Relaxed structures from a DFT study of tBuOH adsorbed on amorphous SiO2 with 4.1 OH per nm²

They can include metastable forms and reference structures, such as a clean host or a free molecule. Learned potentials proposed many of the starting structures, and made any amorphous part.

A slab (C4H22O61Si29), relaxed in r2SCAN+rVV10 with the first 34 atoms held:
116
Lattice="12.0481 0 0 -0.1842 12.0409 0 0 0 32" pbc="T T F"
H 6.495 8.504 5
H 1.397 2.37 5.221
H 5.891 4.253 5.189
H 11.44 11.547 5.236
O 0.269 11.591 5.618
O 0.771 2.226 5.933
O 8.161 3.645 6.092
H 10.633 4.226 6.212
Si 6.606 3.958 6.436
Si 6.571 8.685 6.449
Si 0.771 0.764 6.654
O 7.192 10.182 6.744
H 2.94 4.14 6.884
Si 9.444 3.98 7.027
O 5.941 2.668 7.147
O 7.549 7.546 7.092
O 5.076 8.57 7.086
O 2.237 0.405 7.21
O 6.488 5.182 7.481
O 9.145 0.083 7.704
O 11.695 0.874 7.784
O 9.067 5.368 7.81
O 3.884 10.753 7.875
O 9.703 2.679 7.951
Si 7.654 6.183 7.968
Si 7.948 10.878 8
Si 3.326 0.06 8.346
Si 10.2 1.178 8.301
Si 4.285 9.267 8.312
O 8.806 9.659 8.647
O 2.967 8.441 8.835
O 6.863 11.426 9.101
O 5.329 9.28 9.562
O 2.308 11.819 9.685
Si 3.035 4.306 8.323
O 3.047 5.902 8.442
O 4.468 1.166 8.659
Si 5.37 2.511 8.67
O 4.393 3.747 8.99
O 1.82 3.619 9.152
O 7.323 6.416 9.537
Si 2.863 7.016 9.566
O 6.525 2.611 9.814
O 10.351 1.097 9.9
Si 9.195 9.474 10.218
O 1.418 6.737 10.259
O 11.722 3.292 10.505
O 10.675 10.006 10.518
Si 1.286 3.312 10.645
O 4.136 7.031 10.582
O 9.033 3.191 10.748
O 9.006 7.957 10.708
Si 7.108 11.493 10.707
Si 10.444 2.381 10.891
Si 4.968 8.403 10.913
O 7.974 0.861 11.042
Si 7.611 2.433 11.011
Si 7.663 7.079 10.967
Si 2.002 0.276 11.14
O 8.169 10.354 11.102
O 1.93 1.919 11.215
O 0.328 11.786 11.378
O 6.412 7.992 11.49
O 1.666 4.546 11.677
Si 1.17 6.119 11.741
O 5.864 11.333 11.728
Si 11.408 10.588 11.835
O 3.978 9.262 11.851
O 7.955 6.049 12.17
O 11.711 6.135 12.345
O 2.763 11.626 12.266
O 10.729 1.875 12.384
O 0.208 9.328 12.391
O 7.147 2.766 12.522
O 1.959 7.186 12.69
O 10.353 11.26 12.889
Si 3.375 10.28 12.957
Si 1.166 8.456 13.373
Si 5.963 11.286 13.38
Si 10.348 0.747 13.485
H 1.137 3.39 13.555
H 8.036 10.45 13.58
Si 8.26 6.452 13.732
H 3.248 2.274 13.764
O 9.719 7.189 13.761
O 8.796 1.004 13.853
Si 7.407 1.874 13.888
Si 11.203 6.581 13.853
O 2.289 9.495 13.878
O 7.133 10.262 13.863
O 4.574 10.698 13.936
O 6.263 0.734 13.951
H 3.104 4.767 14.101
H 7.041 8.318 14.147
O 7.12 7.378 14.371
O 0.169 7.733 14.429
O 0.859 3.293 14.477
O 8.388 5.095 14.622
O 11.351 0.923 14.732
H 11.876 1.745 14.727
H 11.809 4.567 14.748
C 2.958 2.123 14.807
O 11.134 5.285 14.823
H 2.424 1.174 14.888
H 9.306 4.929 14.907
H 7.549 3.719 15.081
C 2.792 4.61 15.137
O 7.253 2.792 15.182
C 2.091 3.271 15.297
H 3.874 2.057 15.395
H 2.137 5.431 15.437
H 3.688 4.643 15.758
C 1.602 3.053 16.715
H 1.068 2.105 16.799
H 0.935 3.861 17.021
H 2.45 3.03 17.398

A slab (C4H22O61Si29), relaxed in r2SCAN+rVV10 with the first 34 atoms held:
116
Lattice="12.0481 0 0 -0.1842 12.0409 0 0 0 32" pbc="T T F"
H 6.495 8.504 5
H 1.397 2.37 5.221
H 5.891 4.253 5.189
H 11.44 11.547 5.236
O 0.269 11.591 5.618
O 0.771 2.226 5.933
O 8.161 3.645 6.092
H 10.633 4.226 6.212
Si 6.606 3.958 6.436
Si 6.571 8.685 6.449
Si 0.771 0.764 6.654
O 7.192 10.182 6.744
H 2.94 4.14 6.884
Si 9.444 3.98 7.027
O 5.941 2.668 7.147
O 7.549 7.546 7.092
O 5.076 8.57 7.086
O 2.237 0.405 7.21
O 6.488 5.182 7.481
O 9.145 0.083 7.704
O 11.695 0.874 7.784
O 9.067 5.368 7.81
O 3.884 10.753 7.875
O 9.703 2.679 7.951
Si 7.654 6.183 7.968
Si 7.948 10.878 8
Si 3.326 0.06 8.346
Si 10.2 1.178 8.301
Si 4.285 9.267 8.312
O 8.806 9.659 8.647
O 2.967 8.441 8.835
O 6.863 11.426 9.101
O 5.329 9.28 9.562
O 2.308 11.819 9.685
Si 3.014 4.295 8.327
O 3.02 5.891 8.458
O 4.472 1.162 8.659
Si 5.364 2.514 8.667
O 4.379 3.743 8.991
O 1.797 3.592 9.137
O 7.323 6.42 9.537
Si 2.852 7.019 9.57
O 6.529 2.622 9.804
O 10.345 1.095 9.903
Si 9.195 9.474 10.215
O 1.408 6.784 10.271
O 11.722 3.276 10.543
O 10.679 10.003 10.498
O 4.134 7.029 10.578
Si 1.29 3.314 10.652
O 9 7.961 10.717
Si 7.105 11.491 10.705
O 9.038 3.181 10.779
Si 10.447 2.362 10.917
Si 4.962 8.401 10.911
O 7.958 0.863 11.047
Si 7.604 2.437 11.008
Si 7.658 7.08 10.968
Si 2.009 0.286 11.138
O 8.176 10.361 11.104
O 1.948 1.921 11.202
O 0.332 11.791 11.372
O 6.406 7.99 11.496
O 1.693 4.574 11.621
Si 1.185 6.124 11.743
O 5.862 11.321 11.726
O 3.972 9.263 11.848
Si 11.419 10.586 11.81
O 7.951 6.042 12.166
O 11.722 6.159 12.337
O 2.766 11.632 12.266
O 10.721 1.83 12.408
O 0.218 9.327 12.367
O 7.11 2.772 12.513
O 1.976 7.197 12.692
O 10.354 11.236 12.87
Si 3.372 10.284 12.953
H 3.768 4.635 13.074
Si 1.172 8.465 13.354
Si 5.954 11.278 13.378
Si 10.294 0.698 13.481
H 8.014 10.398 13.497
H 2.191 2.746 13.653
Si 8.274 6.424 13.726
O 8.75 1.002 13.835
Si 11.223 6.588 13.846
O 9.726 7.166 13.759
O 6.223 0.733 13.944
Si 7.363 1.874 13.87
O 2.285 9.505 13.877
O 7.132 10.265 13.864
O 4.572 10.683 13.939
C 4.102 4.683 14.111
H 5.013 4.09 14.21
H 7.031 8.267 14.161
H 4.354 5.72 14.351
O 7.132 7.332 14.394
O 0.181 7.749 14.425
O 8.424 5.056 14.599
H 3.446 2.068 14.699
C 2.594 2.75 14.665
O 11.232 0.763 14.797
O 11.193 5.299 14.834
H 9.335 4.901 14.905
O 1.832 4.978 14.928
H 0.035 4.924 15.011
H 7.551 3.709 15.069
C 3.033 4.148 15.054
O 7.23 2.789 15.174
H 2.08 5.877 15.174
H 1.83 2.377 15.35
H 11.063 1.45 15.443
C 3.51 4.2 16.497
H 4.392 3.57 16.624
H 3.788 5.22 16.777
H 2.729 3.851 17.174
